Relaxed structures from a DFT study of Ti substituting for Si at the coincidence interface of C54 TiSi2(001) with bcc Ta(110)

They can include metastable forms and reference structures, such as a clean host or a free molecule. Learned potentials proposed many of the starting structures, and made any amorphous part.

A slab (Si71Ta60Ti37), relaxed in r2SCAN with the first 33 atoms held:
168
Lattice="7.1153 4.1324 0 -7.2 12.3972 0 0 0 33.49" pbc="T T F"
Ta 2.035 4.507 12.971
Ta -0.79 9.544 13.303
Ta -2.353 11.867 13.297
Ta -1.022 14.981 13.343
Ta 0.564 1.54 13.354
Ta 3.406 1.986 13.377
Ta -0.773 4.052 13.422
Ta 4.842 4.965 13.412
Ta -2.115 6.433 13.356
Ta 0.659 7.025 13.376
Ta 3.507 7.469 13.354
Ta -3.633 8.828 13.431
Ta 0.491 12.584 13.43
Ta 2.095 10.055 13.56
Ta -5.242 11.346 13.56
Si 4.44 3.232 15.46
Si -0.367 5.791 15.47
Si -2.848 10.268 15.456
Si -0.292 11.151 15.455
Si 2.057 1.671 15.593
Ti 2.036 4.512 15.587
Si -3.042 7.256 15.608
Si 2.013 7.353 15.588
Si -0.079 14.169 15.589
Si -0.278 2.968 15.663
Ti 6.833 4.409 15.73
Si 4.355 6.055 15.655
Ti -0.439 8.493 15.702
Ti 4.353 8.743 15.731
Ti -2.695 12.928 15.699
Ti 1.993 12.774 15.815
Si 1.973 9.988 16.05
Si -5.097 11.433 16.051
Ta 1.315 2.972 6.507
Ta 4.163 3.527 6.511
Ta -0.099 5.486 6.513
Ta 2.75 6.04 6.508
Ta 5.59 6.573 6.518
Ta -1.557 7.955 6.532
Ta 1.311 8.522 6.531
Ta 4.16 9.089 6.516
Ta -2.995 10.424 6.543
Ta -0.142 10.983 6.543
Ta 2.704 11.539 6.539
Ta -4.447 12.887 6.529
Ta -1.58 13.453 6.53
Ta 1.275 14.001 6.538
Ta -0.18 16.454 6.515
Ta 0.605 1.456 8.719
Ta -0.818 3.963 8.709
Ta 2.032 4.507 8.686
Ta 4.882 5.051 8.707
Ta -2.239 6.445 8.746
Ta 0.606 7.007 8.72
Ta 3.459 7.557 8.721
Ta -0.834 9.474 8.749
Ta -2.303 11.934 8.747
Ta -3.742 14.402 8.717
Ta -0.898 14.964 8.742
Ta -3.698 8.911 8.771
Ta 2.022 10.036 8.766
Ta -5.159 11.373 8.764
Ta 0.561 12.497 8.77
Ta 1.278 2.922 10.994
Ta 4.162 3.523 11.012
Ta 6.998 4.079 11.043
Ta -0.098 5.489 11.016
Ta 2.787 6.09 10.993
Ta 5.591 6.575 11.049
Ta -1.533 7.944 11.042
Ta 4.182 9.069 11.048
Ta -1.605 13.463 11.036
Ta 1.332 8.558 11.07
Ta -3.012 10.413 11.061
Ta -0.126 10.994 11.062
Ta 2.705 11.528 11.11
Ta -4.468 12.851 11.068
Ta 1.272 14.013 11.108
Si 3.284 3.852 17.736
Si 0.793 5.18 17.737
Ti 0.88 2.431 17.834
Si -1.468 3.817 17.812
Si 5.542 5.21 17.803
Ti -1.556 6.556 17.764
Ti 3.197 6.598 17.824
Si 0.841 7.961 17.81
Si -1.63 9.288 17.797
Si -1.501 12.126 17.787
Si -3.969 13.457 17.809
Ti -1.572 14.866 17.754
Si -3.899 7.971 17.913
Si -6.333 12.115 17.95
Si 0.768 13.444 17.909
Si 3.206 9.31 17.953
Ti -3.859 10.689 17.955
Ti 0.728 10.729 17.954
Ti 3.229 2.467 19.937
Si 5.644 3.845 19.943
Si 3.174 5.173 19.936
Ti 0.838 6.559 19.947
Si -1.509 7.953 19.948
Si -1.611 13.464 19.933
Si 0.832 1.078 20.008
Si 0.882 3.862 19.953
Si -1.573 5.178 19.963
Ti 5.592 6.576 19.97
Si 3.245 7.947 20.007
Si -3.969 9.305 20.046
Si 0.783 9.281 19.995
Ti -1.564 10.71 19.95
Ti 3.186 10.709 20.042
Si -3.91 12.133 19.999
Ti 0.806 14.84 20.033
Si 0.845 12.106 20.053
Si -0.304 1.767 22.107
Si 2.005 3.117 22.088
Ti -0.32 4.53 22.124
Ti 4.402 4.521 22.081
Si -2.672 5.887 22.135
Si 2.073 5.936 22.102
Si -0.373 7.235 22.095
Si 4.387 7.274 22.116
Ti -2.725 8.62 22.125
Ti 2.017 8.657 22.109
Si -0.338 10.045 22.088
Si -2.795 11.349 22.088
Ti -5.139 12.769 22.113
Ti -0.419 12.789 22.119
Si -2.748 14.179 22.056
Si -0.451 15.54 22.109
Si -5.099 10.003 22.152
Si 1.961 11.383 22.169
Si 2.118 1.763 24.242
Si -0.328 3.087 24.221
Si 4.374 3.123 24.221
Ti 2.027 4.509 24.24
Si 4.419 5.909 24.21
Si -2.778 7.232 24.242
Si 1.996 7.296 24.239
Ti -0.393 8.642 24.205
Si -0.477 11.386 24.242
Ti -2.785 12.778 24.181
Si -0.403 14.199 24.24
Ti 6.821 4.51 24.278
Si -0.269 5.938 24.349
Ti 4.412 8.646 24.324
Si -2.694 9.989 24.294
Si 1.95 9.974 24.324
Si -5.143 11.36 24.253
Ti 1.951 12.769 24.321
Si 3.271 3.861 26.334
Si 5.49 5.292 26.323
Si -3.832 7.829 26.346
Ti 0.905 2.379 26.352
Si -1.28 3.7 26.358
Ti -1.727 6.343 26.406
Ti 3.268 6.604 26.365
Ti 0.746 7.783 26.435
Ti -3.913 10.603 26.37
Ti 0.686 10.82 26.396
Si -6.158 11.989 26.38
Si -1.679 12.17 26.389
Si -3.918 13.363 26.398
Si 0.573 13.549 26.372
Ti -1.631 14.917 26.383
Si -1.53 9.071 26.511
Si 2.882 9.326 26.507
Si 0.837 5.174 26.577

A slab (Si71Ta60Ti37), relaxed in r2SCAN with the first 33 atoms held:
168
Lattice="7.1153 4.1324 0 -7.2 12.3972 0 0 0 33.49" pbc="T T F"
Ta 2.035 4.507 12.971
Ta -0.79 9.544 13.303
Ta -2.353 11.867 13.297
Ta -1.022 14.981 13.343
Ta 0.564 1.54 13.354
Ta 3.406 1.986 13.377
Ta -0.773 4.052 13.422
Ta 4.842 4.965 13.412
Ta -2.115 6.433 13.356
Ta 0.659 7.025 13.376
Ta 3.507 7.469 13.354
Ta -3.633 8.828 13.431
Ta 0.491 12.584 13.43
Ta 2.095 10.055 13.56
Ta -5.242 11.346 13.56
Si 4.44 3.232 15.46
Si -0.367 5.791 15.47
Si -2.848 10.268 15.456
Si -0.292 11.151 15.455
Si 2.057 1.671 15.593
Ti 2.036 4.512 15.587
Si -3.042 7.256 15.608
Si 2.013 7.353 15.588
Si -0.079 14.169 15.589
Si -0.278 2.968 15.663
Ti 6.833 4.409 15.73
Si 4.355 6.055 15.655
Ti -0.439 8.493 15.702
Ti 4.353 8.743 15.731
Ti -2.695 12.928 15.699
Ti 1.993 12.774 15.815
Si 1.973 9.988 16.05
Si -5.097 11.433 16.051
Ti -2.259 6.462 4.643
Ta 1.347 2.948 6.487
Ta 4.16 3.527 6.51
Ta -0.1 5.493 6.461
Ta 2.8 6.047 6.475
Ta 5.649 6.567 6.483
Ta 1.3 8.521 6.478
Ta -3.063 10.431 6.513
Ta -0.199 10.977 6.508
Ta 2.703 11.526 6.495
Ta -4.445 12.879 6.531
Ta -1.583 13.45 6.528
Ta 1.23 14.022 6.515
Ta -0.19 16.464 6.517
Ta -1.551 8.004 6.586
Ta 4.147 9.037 6.567
Ta 0.609 1.455 8.724
Ta -0.796 3.957 8.701
Ta 2.039 4.511 8.664
Ta 4.886 5.057 8.703
Ta 0.62 7.002 8.704
Ta 3.464 7.552 8.732
Ta -2.313 11.928 8.745
Ta 0.548 12.492 8.748
Ta -3.743 14.402 8.724
Ta -0.903 14.963 8.747
Ta -2.239 6.441 8.802
Ta -3.723 8.914 8.764
Ta -0.843 9.477 8.758
Ta 2.003 10.039 8.753
Ta -5.17 11.373 8.766
Ta 1.279 2.926 10.993
Ta 4.165 3.524 11.014
Ta 6.999 4.076 11.044
Ta -0.099 5.493 11.014
Ta 2.785 6.085 10.991
Ta 5.589 6.573 11.048
Ta -1.536 7.947 11.046
Ta -1.612 13.462 11.036
Ta 1.333 8.555 11.067
Ta 4.186 9.068 11.054
Ta -3.017 10.412 11.06
Ta -0.126 10.998 11.058
Ta 2.705 11.524 11.11
Ta -4.471 12.851 11.07
Ta 1.267 14.007 11.102
Si 3.281 3.848 17.742
Si 0.789 5.183 17.743
Ti -1.572 14.866 17.75
Ti 0.878 2.433 17.833
Si -1.468 3.825 17.82
Si 5.544 5.212 17.805
Ti -1.557 6.553 17.764
Ti 3.197 6.597 17.828
Si 0.839 7.955 17.815
Si -1.627 9.291 17.805
Si -1.499 12.128 17.794
Si -3.971 13.457 17.816
Si -3.9 7.972 17.911
Ti 0.728 10.727 17.95
Si -6.333 12.119 17.948
Si 0.765 13.447 17.901
Si 3.203 9.301 17.95
Ti -3.857 10.692 17.956
Si 5.645 3.844 19.939
Si 3.171 5.169 19.939
Si -1.518 7.962 19.946
Si -1.612 13.469 19.931
Si 0.837 1.081 20.006
Ti 3.231 2.465 19.955
Si 0.875 3.862 19.953
Si -1.608 5.188 19.989
Ti 0.82 6.56 19.969
Ti 5.585 6.577 19.968
Si 3.238 7.95 20.016
Si 0.786 9.281 20.002
Ti -1.558 10.713 19.968
Ti 3.188 10.703 20.026
Si -3.901 12.133 20.012
Si 0.851 12.108 20.031
Ti 0.817 14.84 20.023
Si -3.959 9.304 20.054
Si -0.31 1.771 22.092
Si 2.002 3.145 22.096
Ti -0.343 4.522 22.124
Ti 4.406 4.505 22.082
Si 2.07 5.901 22.101
Si 4.369 7.24 22.129
Si -0.438 7.271 22.141
Ti -2.725 8.62 22.143
Ti 2.009 8.635 22.131
Si -5.069 10.044 22.148
Si -0.331 10.053 22.086
Si -2.777 11.372 22.13
Si 2.007 11.439 22.134
Ti -5.151 12.774 22.116
Ti -0.379 12.805 22.091
Si -2.74 14.162 22.098
Si -0.45 15.51 22.087
Si -2.705 5.908 22.175
Si 2.058 1.781 24.229
Si -0.348 3.097 24.239
Si 4.352 3.118 24.224
Ti 6.802 4.48 24.201
Si -0.335 5.979 24.221
Ti -0.158 8.758 24.233
Si 2.265 10.171 24.177
Si -0.344 11.421 24.193
Si -0.336 14.171 24.238
Ti 2.014 4.538 24.29
Si 4.47 5.859 24.252
Si 1.99 7.212 24.275
Si -2.64 9.928 24.302
Si -5.163 11.397 24.291
Ti -2.744 12.767 24.282
Ti 2.022 12.826 24.298
Ti 4.402 8.56 24.353
Si -1.79 6.049 26.082
Si 2.442 8.775 26.186
Ti 0.927 10.784 26.287
Si -1.373 11.996 26.32
Si -4.112 13.503 26.338
Ti -1.652 14.755 26.325
Ti 0.808 2.313 26.4
Si -1.418 3.502 26.381
Si 3.196 3.693 26.427
Si 5.577 5.015 26.355
Ti 3.249 6.366 26.407
Ti 0.381 7.24 26.382
Si -1.502 9.436 26.428
Ti -3.842 10.737 26.381
Si -6.37 12.03 26.384
Si 0.706 13.555 26.444
Si 1.074 4.793 26.854
Si -4.375 8.32 26.859

A slab (Si71Ta60Ti37), relaxed in r2SCAN with the first 33 atoms held:
168
Lattice="7.1153 4.1324 0 -7.2 12.3972 0 0 0 33.49" pbc="T T F"
Ta 2.035 4.507 12.971
Ta -0.79 9.544 13.303
Ta -2.353 11.867 13.297
Ta -1.022 14.981 13.343
Ta 0.564 1.54 13.354
Ta 3.406 1.986 13.377
Ta -0.773 4.052 13.422
Ta 4.842 4.965 13.412
Ta -2.115 6.433 13.356
Ta 0.659 7.025 13.376
Ta 3.507 7.469 13.354
Ta -3.633 8.828 13.431
Ta 0.491 12.584 13.43
Ta 2.095 10.055 13.56
Ta -5.242 11.346 13.56
Si 4.44 3.232 15.46
Si -0.367 5.791 15.47
Si -2.848 10.268 15.456
Si -0.292 11.151 15.455
Si 2.057 1.671 15.593
Ti 2.036 4.512 15.587
Si -3.042 7.256 15.608
Si 2.013 7.353 15.588
Si -0.079 14.169 15.589
Si -0.278 2.968 15.663
Ti 6.833 4.409 15.73
Si 4.355 6.055 15.655
Ti -0.439 8.493 15.702
Ti 4.353 8.743 15.731
Ti -2.695 12.928 15.699
Ti 1.993 12.774 15.815
Si 1.973 9.988 16.05
Si -5.097 11.433 16.051
Ta 1.314 2.972 6.507
Ta 4.163 3.527 6.511
Ta -0.099 5.486 6.513
Ta 2.75 6.041 6.508
Ta 5.59 6.573 6.518
Ta -1.557 7.955 6.532
Ta 1.311 8.522 6.531
Ta 4.16 9.088 6.517
Ta -2.995 10.424 6.543
Ta -0.142 10.983 6.543
Ta 2.704 11.539 6.54
Ta -4.448 12.887 6.529
Ta -1.579 13.453 6.53
Ta 1.274 14.001 6.538
Ta -0.18 16.454 6.515
Ta 0.605 1.456 8.72
Ta -0.818 3.963 8.709
Ta 2.033 4.506 8.686
Ta 4.882 5.051 8.707
Ta -2.239 6.445 8.746
Ta 0.606 7.007 8.72
Ta 3.459 7.557 8.721
Ta -0.834 9.473 8.749
Ta -2.303 11.934 8.747
Ta -3.742 14.402 8.718
Ta -0.898 14.964 8.743
Ta -3.698 8.911 8.771
Ta 2.022 10.036 8.766
Ta -5.159 11.373 8.764
Ta 0.561 12.497 8.77
Ta 1.278 2.923 10.995
Ta 4.162 3.523 11.012
Ta 6.998 4.078 11.043
Ta -0.098 5.489 11.016
Ta 2.787 6.09 10.993
Ta 5.591 6.574 11.048
Ta -1.533 7.944 11.043
Ta 4.183 9.068 11.048
Ta -1.605 13.462 11.036
Ta 1.333 8.558 11.07
Ta -3.012 10.413 11.061
Ta -0.126 10.993 11.063
Ta 2.705 11.528 11.111
Ta -4.469 12.851 11.069
Ta 1.272 14.013 11.108
Si 3.285 3.85 17.74
Si 0.791 5.176 17.74
Ti 0.88 2.432 17.829
Si -1.468 3.814 17.811
Si 5.541 5.207 17.81
Ti -1.558 6.554 17.763
Ti 3.194 6.596 17.828
Si 0.838 7.959 17.812
Si -1.629 9.287 17.804
Si -1.502 12.131 17.801
Si -3.968 13.463 17.814
Ti -1.57 14.867 17.756
Si -3.898 7.976 17.912
Si -6.334 12.119 17.947
Si 0.768 13.451 17.902
Si 3.203 9.304 17.951
Ti -3.855 10.692 17.955
Ti 0.727 10.73 17.955
Si 3.174 5.163 19.943
Si -1.51 7.954 19.943
Si -1.609 13.468 19.948
Si 0.833 1.082 19.999
Ti 3.234 2.467 19.953
Si 5.652 3.844 19.95
Si 0.892 3.857 19.956
Si -1.581 5.17 19.952
Ti 0.84 6.555 19.951
Ti 5.586 6.579 19.973
Si 3.246 7.948 20.017
Si -3.976 9.306 20.049
Si 0.787 9.278 19.997
Ti -1.565 10.708 19.967
Ti 3.184 10.708 20.027
Si -3.903 12.142 20.001
Si 0.83 12.122 20.042
Ti 0.813 14.844 20.026
Si -0.304 1.771 22.087
Si 2.009 3.136 22.111
Ti -0.346 4.522 22.114
Ti 4.416 4.508 22.094
Si -2.673 5.891 22.123
Si 2.07 5.901 22.118
Si -0.388 7.225 22.106
Si 4.366 7.23 22.142
Ti -2.721 8.63 22.126
Ti 2.004 8.63 22.122
Si -0.343 10.026 22.091
Si -2.78 11.395 22.116
Si 1.965 11.423 22.126
Ti -5.145 12.788 22.106
Ti -0.383 12.809 22.142
Si -2.735 14.181 22.094
Si -0.431 15.496 22.121
Si -5.078 10.07 22.166
Si -0.327 3.105 24.216
Si 4.334 3.106 24.223
Ti 6.793 4.493 24.198
Si -2.933 7.242 24.222
Ti -0.286 8.657 24.22
Si 2.055 10.073 24.225
Si -0.358 11.371 24.218
Si 2.051 1.727 24.28
Ti 2.005 4.533 24.32
Si 4.471 5.845 24.279
Si -0.277 5.917 24.251
Si 1.992 7.245 24.285
Ti 4.355 8.617 24.32
Si -2.679 10.002 24.272
Si -5.124 11.453 24.279
Ti -2.709 12.788 24.271
Ti 2.003 12.802 24.295
Si -0.323 14.215 24.345
Si -1.864 6.239 26.085
Si -1.504 3.416 26.276
Si 2.494 8.819 26.254
Si -1.387 11.932 26.308
Ti 0.795 2.365 26.399
Si 3.271 3.713 26.439
Ti 3.263 6.378 26.394
Ti 0.469 7.176 26.396
Si -1.551 9.353 26.409
Ti -3.86 10.574 26.411
Ti 0.806 10.673 26.385
Ti -6.456 11.736 26.431
Si -4.266 13.258 26.399
Ti -1.832 14.553 26.371
Si 5.645 4.895 26.509
Si -4.091 7.962 26.557
Si 0.784 13.333 26.692
Si 1.236 4.781 26.938

A slab (Si71Ta60Ti37), relaxed in r2SCAN with the first 33 atoms held:
168
Lattice="7.1153 4.1324 0 -7.2 12.3972 0 0 0 33.49" pbc="T T F"
Ta 2.035 4.507 12.971
Ta -0.79 9.544 13.303
Ta -2.353 11.867 13.297
Ta -1.022 14.981 13.343
Ta 0.564 1.54 13.354
Ta 3.406 1.986 13.377
Ta -0.773 4.052 13.422
Ta 4.842 4.965 13.412
Ta -2.115 6.433 13.356
Ta 0.659 7.025 13.376
Ta 3.507 7.469 13.354
Ta -3.633 8.828 13.431
Ta 0.491 12.584 13.43
Ta 2.095 10.055 13.56
Ta -5.242 11.346 13.56
Si 4.44 3.232 15.46
Si -0.367 5.791 15.47
Si -2.848 10.268 15.456
Si -0.292 11.151 15.455
Si 2.057 1.671 15.593
Ti 2.036 4.512 15.587
Si -3.042 7.256 15.608
Si 2.013 7.353 15.588
Si -0.079 14.169 15.589
Si -0.278 2.968 15.663
Ti 6.833 4.409 15.73
Si 4.355 6.055 15.655
Ti -0.439 8.493 15.702
Ti 4.353 8.743 15.731
Ti -2.695 12.928 15.699
Ti 1.993 12.774 15.815
Si 1.973 9.988 16.05
Si -5.097 11.433 16.051
Ta 1.315 2.973 6.508
Ta 4.163 3.528 6.511
Ta -0.099 5.486 6.513
Ta 2.75 6.041 6.508
Ta 5.59 6.574 6.518
Ta -1.557 7.956 6.532
Ta 1.312 8.523 6.531
Ta 4.16 9.089 6.517
Ta -2.995 10.424 6.543
Ta -0.142 10.984 6.543
Ta 2.704 11.54 6.54
Ta -4.447 12.887 6.529
Ta -1.579 13.454 6.53
Ta 1.275 14.002 6.538
Ta -0.18 16.454 6.515
Ta 0.606 1.457 8.72
Ta -0.817 3.963 8.709
Ta 2.033 4.507 8.686
Ta 4.882 5.051 8.707
Ta -2.239 6.445 8.746
Ta 0.606 7.008 8.72
Ta 3.459 7.557 8.721
Ta -0.834 9.474 8.749
Ta -2.303 11.934 8.747
Ta -3.742 14.403 8.718
Ta -0.898 14.965 8.743
Ta -3.698 8.911 8.771
Ta 2.022 10.036 8.767
Ta -5.159 11.373 8.764
Ta 0.561 12.497 8.77
Ta 1.279 2.923 10.995
Ta 4.162 3.523 11.012
Ta 6.998 4.079 11.043
Ta -0.097 5.49 11.017
Ta 2.787 6.09 10.994
Ta 5.591 6.575 11.049
Ta -1.533 7.944 11.042
Ta 4.183 9.069 11.049
Ta -1.605 13.463 11.037
Ta 1.333 8.558 11.071
Ta -3.012 10.414 11.061
Ta -0.126 10.994 11.063
Ta 2.705 11.528 11.111
Ta -4.469 12.851 11.068
Ta 1.272 14.013 11.108
Si 3.289 3.855 17.744
Si 0.788 5.179 17.746
Ti 0.882 2.434 17.834
Si -1.467 3.809 17.817
Si 5.54 5.213 17.814
Ti -1.561 6.548 17.758
Ti 3.194 6.593 17.831
Si 0.839 7.951 17.819
Si -1.629 9.284 17.801
Si -1.502 12.132 17.796
Si -3.966 13.468 17.814
Ti -1.565 14.871 17.755
Si -3.9 7.971 17.901
Ti -3.852 10.696 17.946
Si 0.77 13.45 17.898
Si 3.201 9.294 17.951
Ti 0.726 10.723 17.954
Si -6.327 12.128 17.95
Si 5.651 3.85 19.948
Si -1.575 5.164 19.948
Si -1.503 7.948 19.934
Si -1.615 13.474 19.938
Si 0.829 1.086 20.017
Ti 3.226 2.475 19.959
Si 0.897 3.865 19.961
Si 3.167 5.17 19.956
Ti 0.842 6.556 19.973
Ti 5.592 6.576 19.994
Si 3.245 7.945 20.024
Si -3.972 9.309 20.022
Si 0.791 9.274 20.009
Ti -1.56 10.706 19.958
Ti 3.189 10.707 20.014
Si -3.913 12.143 19.991
Si 0.835 12.115 20.028
Ti 0.8 14.847 20.022
Si 1.996 3.152 22.139
Ti -0.344 4.518 22.115
Ti 4.424 4.523 22.086
Si -2.668 5.876 22.108
Si -0.406 7.231 22.113
Si 4.385 7.257 22.147
Ti -2.732 8.637 22.09
Ti 2.005 8.62 22.147
Si -5.096 10.029 22.114
Si -0.348 10.022 22.114
Si -2.784 11.381 22.076
Si 1.948 11.376 22.103
Ti -5.127 12.8 22.113
Ti -0.397 12.787 22.11
Si -2.734 14.21 22.073
Si -0.429 15.544 22.126
Si -0.288 1.79 22.151
Si 2.059 5.895 22.169
Si -3.015 7.242 24.115
Si 2.133 1.754 24.247
Si 4.415 3.149 24.241
Si 4.31 5.857 24.198
Si -5.101 11.377 24.23
Ti -2.723 12.793 24.178
Ti 1.955 12.77 24.227
Si -0.332 14.172 24.238
Si -0.337 3.146 24.307
Ti 6.825 4.508 24.311
Si -0.331 5.893 24.308
Si 1.976 7.282 24.318
Ti -0.362 8.633 24.257
Ti 4.361 8.666 24.334
Si -2.703 10.01 24.253
Si 2.004 10.045 24.277
Si -0.441 11.39 24.263
Ti 1.957 4.526 24.436
Si -1.924 6.751 26.084
Si 5.665 5.997 26.163
Si -6.143 11.94 26.328
Ti -1.532 14.878 26.324
Ti 1.025 2.337 26.406
Ti 3.255 6.481 26.412
Ti 0.592 7.048 26.443
Si 2.578 8.911 26.354
Si -1.58 9.379 26.401
Ti -3.876 10.669 26.39
Ti 0.759 10.758 26.41
Si -1.554 12.194 26.37
Si -3.876 13.406 26.355
Si 0.787 13.474 26.408
Si 3.433 3.763 26.475
Ti -0.915 4.438 26.491
Si -4.141 8.054 26.525
Si 1.458 4.782 27.239

A slab (Si72Ta60Ti36), relaxed in r2SCAN with the first 33 atoms held:
168
Lattice="7.1153 4.1324 0 -7.2 12.3972 0 0 0 33.49" pbc="T T F"
Ta 2.035 4.507 12.971
Ta -0.79 9.544 13.303
Ta -2.353 11.867 13.297
Ta -1.022 14.981 13.343
Ta 0.564 1.54 13.354
Ta 3.406 1.986 13.377
Ta -0.773 4.052 13.422
Ta 4.842 4.965 13.412
Ta -2.115 6.433 13.356
Ta 0.659 7.025 13.376
Ta 3.507 7.469 13.354
Ta -3.633 8.828 13.431
Ta 0.491 12.584 13.43
Ta 2.095 10.055 13.56
Ta -5.242 11.346 13.56
Si 4.44 3.232 15.46
Si -0.367 5.791 15.47
Si -2.848 10.268 15.456
Si -0.292 11.151 15.455
Si 2.057 1.671 15.593
Ti 2.036 4.512 15.587
Si -3.042 7.256 15.608
Si 2.013 7.353 15.588
Si -0.079 14.169 15.589
Si -0.278 2.968 15.663
Ti 6.833 4.409 15.73
Si 4.355 6.055 15.655
Ti -0.439 8.493 15.702
Ti 4.353 8.743 15.731
Ti -2.695 12.928 15.699
Ti 1.993 12.774 15.815
Si 1.973 9.988 16.05
Si -5.097 11.433 16.051
Ta 1.314 2.973 6.508
Ta 4.163 3.528 6.511
Ta -0.099 5.486 6.513
Ta 2.75 6.041 6.508
Ta 5.59 6.574 6.518
Ta -1.557 7.956 6.532
Ta 1.311 8.522 6.531
Ta 4.16 9.089 6.517
Ta -2.995 10.424 6.543
Ta -0.142 10.984 6.543
Ta 2.704 11.54 6.54
Ta -4.448 12.887 6.529
Ta -1.579 13.453 6.53
Ta 1.274 14.002 6.538
Ta -0.18 16.454 6.515
Ta 0.605 1.457 8.72
Ta -0.818 3.963 8.709
Ta 2.032 4.507 8.686
Ta 4.882 5.051 8.707
Ta -2.239 6.445 8.747
Ta 0.606 7.008 8.72
Ta 3.459 7.557 8.721
Ta -0.834 9.474 8.749
Ta -2.303 11.934 8.747
Ta -3.742 14.402 8.717
Ta -0.898 14.964 8.743
Ta -3.698 8.911 8.771
Ta 2.022 10.036 8.767
Ta -5.159 11.373 8.764
Ta 0.561 12.497 8.77
Ta 1.278 2.923 10.995
Ta 4.162 3.523 11.012
Ta 6.998 4.079 11.043
Ta -0.097 5.49 11.017
Ta 2.787 6.091 10.993
Ta 5.591 6.575 11.049
Ta -1.533 7.944 11.043
Ta 4.183 9.068 11.049
Ta -1.605 13.463 11.036
Ta 1.333 8.558 11.071
Ta -3.012 10.414 11.061
Ta -0.126 10.993 11.063
Ta 2.705 11.528 11.111
Ta -4.469 12.851 11.068
Ta 1.272 14.013 11.108
Si 3.288 3.853 17.747
Si 0.79 5.178 17.743
Ti 0.882 2.433 17.831
Si -1.466 3.812 17.808
Si 5.542 5.212 17.808
Ti -1.558 6.551 17.756
Ti 3.196 6.595 17.834
Si 0.838 7.955 17.816
Si -1.63 9.293 17.799
Si -1.504 12.129 17.799
Si -3.966 13.466 17.819
Ti -1.57 14.869 17.755
Si -3.901 7.971 17.904
Si -6.332 12.12 17.944
Si 0.765 13.447 17.897
Si 3.201 9.3 17.951
Ti -3.857 10.695 17.952
Ti 0.725 10.725 17.952
Si 5.641 3.85 19.949
Si -1.573 5.169 19.946
Si -1.516 7.956 19.924
Si -1.616 13.471 19.937
Si 0.841 1.081 19.999
Ti 3.228 2.473 19.966
Si 0.898 3.863 19.952
Si 3.173 5.167 19.96
Ti 0.846 6.557 19.961
Ti 5.585 6.584 19.969
Si 3.249 7.952 20.025
Si -3.973 9.308 20.034
Si 0.793 9.278 20.004
Ti -1.563 10.708 19.97
Ti 3.193 10.706 20.022
Si -3.915 12.139 20.001
Si 0.837 12.113 20.026
Ti 0.802 14.844 20.017
Si -0.289 1.781 22.071
Si 2.008 3.167 22.139
Ti -0.34 4.524 22.104
Ti 4.429 4.539 22.112
Si -2.662 5.874 22.125
Si -0.396 7.281 22.067
Ti -2.729 8.634 22.103
Ti 2.014 8.63 22.142
Si -5.088 10.042 22.13
Si -0.347 10.014 22.114
Si -2.795 11.386 22.107
Si 1.951 11.383 22.106
Ti -5.15 12.785 22.116
Ti -0.396 12.783 22.104
Si -2.747 14.173 22.089
Si -0.445 15.517 22.095
Si 2.068 5.908 22.16
Si 4.368 7.252 22.155
Si 2.07 1.779 24.246
Si -0.376 3.049 24.208
Si 4.396 3.107 24.218
Ti 6.815 4.506 24.213
Si -0.267 6.009 24.166
Si -2.971 7.243 24.153
Si -0.405 11.385 24.228
Ti -2.767 12.78 24.249
Ti 1.976 12.771 24.239
Si -0.329 14.166 24.237
Si 4.491 5.899 24.288
Si 2.053 7.263 24.314
Ti -0.332 8.639 24.289
Si -2.734 10.008 24.265
Si 2.043 10.048 24.256
Si -5.179 11.387 24.274
Ti 1.961 4.547 24.424
Ti 4.405 8.668 24.372
Si -0.541 4.573 26.117
Si -1.914 6.686 26.125
Si 2.521 8.837 26.329
Si -1.452 12.051 26.325
Ti 0.822 2.351 26.378
Si 3.435 3.681 26.404
Ti 3.372 6.429 26.426
Ti 0.608 6.981 26.418
Si -1.612 9.485 26.403
Ti -3.929 10.721 26.389
Ti 0.794 10.722 26.374
Si -6.387 12.004 26.406
Si -4.101 13.483 26.356
Si 0.795 13.457 26.404
Ti -1.604 14.714 26.351
Si 5.727 4.982 26.525
Si -4.154 8.11 26.587
Si 1.548 4.755 27.282
